Relaxed point defects in Y3RuO7 (C2221)

Each is one defect in a periodic cell, named by the atoms that it adds and removes. Nearby atoms may have rearranged, and its site needn't be the most stable one. Unless it was free, the lattice is the bulk crystal's, which may come from another functional.

One interstitial He atom (HeO14Ru2Y6), relaxed in r2SCAN with the lattice free:
23
Lattice="-3.7668 -5.2267 0.0013 -3.7374 5.2056 0.0041 0.0054 -0.002 -7.3539" pbc="T T T"
Y -7.373 -0.026 -7.342
O -5.268 -1.284 -7.179
O -2.403 -1.322 -7.071
Y -2.002 2.438 -5.553
O -3.78 -3.881 -5.506
O -3.758 0.681 -5.518
Y -5.504 2.375 -5.477
O -3.768 3.755 -5.523
O -5.151 -1.293 -3.925
O -2.276 -1.293 -3.888
Ru -3.751 -0.001 -3.685
Y -0.295 -0.032 -3.689
O -2.24 1.274 -3.509
O -5.048 1.364 -3.42
O -3.804 -3.781 -1.85
Y -5.546 -2.447 -1.873
He -5.787 -0.081 -1.926
Y -2.053 -2.421 -1.794
O -3.694 -0.687 -1.84
O -3.827 3.81 -1.819
O -5.255 1.281 -0.171
O -2.355 1.288 -0.241
Ru -3.759 -0.006 0.003

One interstitial H atom (HO14Ru2Y6, net moment 1 μB), relaxed in r2SCAN with the lattice free:
23
Lattice="-3.7637 -5.2512 -0.0221 -3.7456 5.2384 -0.0189 -0.0408 -0.0022 -7.3368" pbc="T T T"
Y -7.229 -0.114 -7.326
O -5.358 -1.392 -7.239
O -2.383 -1.342 -7.128
Y -1.998 2.392 -5.57
O -3.775 -3.937 -5.53
O -3.717 0.704 -5.55
Y -5.511 2.391 -5.514
O -3.759 3.732 -5.511
O -5.117 -1.335 -4.055
O -2.252 -1.307 -3.888
Ru -3.75 -0.012 -3.735
Y -0.273 -0.032 -3.68
O -2.259 1.272 -3.492
O -5.155 1.268 -3.447
Y -5.497 -2.32 -2.034
O -3.777 -0.79 -1.905
O -3.77 3.844 -1.873
O -3.848 -3.846 -1.818
Y -2.038 -2.498 -1.81
H -1.724 0.853 -1.012
O -2.321 1.271 -0.365
O -5.271 1.214 -0.221
Ru -3.796 -0.108 -0.04

One Ru vacancy (O56Ru7Y24, net moment 2 μB), relaxed in r2SCAN:
87
Lattice="-7.4128 0 7.3611 -7.4128 0 -7.3611 0 -10.412 -22.0832" pbc="T T T"
Y -7.286 -10.353 -25.741
O -7.395 -8.933 -23.848
O -5.142 -9.116 -22.284
O -9.494 -9.35 -22.215
Y -7.165 -10.396 -22.071
O -3.707 -9.75 -20.262
O -7.345 -9.033 -20.242
Y -9.376 -8.022 -20.174
Y -5.376 -7.975 -20.23
O -11.208 -9.501 -20.127
O -8.733 -6.572 -18.615
O -5.911 -6.42 -18.623
Ru -11.148 -10.348 -18.462
Y -7.299 -10.372 -18.388
O -2.184 -9.227 -18.207
O -5.124 -9.062 -18.168
O -9.558 -9.202 -18.147
O -12.619 -9.075 -18.084
Y -1.701 -7.625 -16.671
Y -5.705 -7.499 -16.667
Y -9.095 -7.672 -16.551
O -3.685 -6.594 -16.596
O -7.413 -5.87 -16.568
Y -13.08 -7.567 -16.486
O -11.05 -6.568 -16.544
O -7.262 -8.975 -16.387
O -9.692 -9.148 -14.958
Y -3.594 -5.259 -14.714
Y -10.937 -5.215 -14.711
Ru -7.393 -5.206 -14.725
O -1.479 -6.605 -14.552
O -8.853 -6.494 -14.509
O -5.93 -6.548 -14.53
O -13.373 -6.447 -14.469
O -7.334 -9.063 -12.942
Y -9.362 -8.063 -12.892
O -7.367 -4.535 -12.877
O -11.044 -6.622 -12.837
O -3.661 -6.613 -12.843
Y -5.446 -7.89 -12.713
O -8.61 -6.645 -11.32
O -5.832 -6.391 -11.158
Y -11.319 -5.118 -11.077
Ru -7.396 -5.191 -11.026
Y -3.804 -5.152 -10.987
O -8.94 -4.013 -10.864
O -6.024 -3.863 -10.8
O -7.561 -1.369 -9.325
O -7.452 -5.897 -9.201
O -11.196 -3.8 -9.22
Y -9.467 -2.436 -9.249
Y -5.489 -2.29 -9.15
O -3.759 -3.747 -9.136
O -8.982 -4.004 -7.587
O -13.453 -3.899 -7.608
O -6.165 -3.88 -7.64
O -1.464 -3.901 -7.554
Ru -7.448 -5.221 -7.365
O -5.639 -1.184 -7.262
Y -7.564 -0.164 -7.321
O -9.688 -1.334 -7.169
O -3.763 -3.794 -5.58
Y -5.721 -2.611 -5.643
O -7.458 -4.53 -5.529
O -11.188 -3.873 -5.525
Y -9.194 -2.851 -5.536
Y -13.116 -2.766 -5.511
Y -1.729 -2.832 -5.465
O -7.553 -1.451 -5.354
O -9.886 -1.441 -3.976
O -2.467 -1.36 -3.985
O -12.709 -1.207 -3.906
O -5.234 -1.185 -3.919
Ru -7.435 -5.175 -3.704
Ru -11.138 -0.053 -3.629
O -8.935 -3.989 -3.461
O -6.012 -3.871 -3.502
Y -9.43 -2.403 -1.931
Y -5.459 -2.391 -1.878
O -7.432 -1.338 -1.857
O -11.134 -0.759 -1.935
O -3.733 -0.689 -1.845
O -10.306 -0.031 0.034
Ru -3.702 -0.011 -0.006
O -9.513 -1.131 0.139
O -5.187 -1.282 0.209
O -7.467 -1.437 1.841
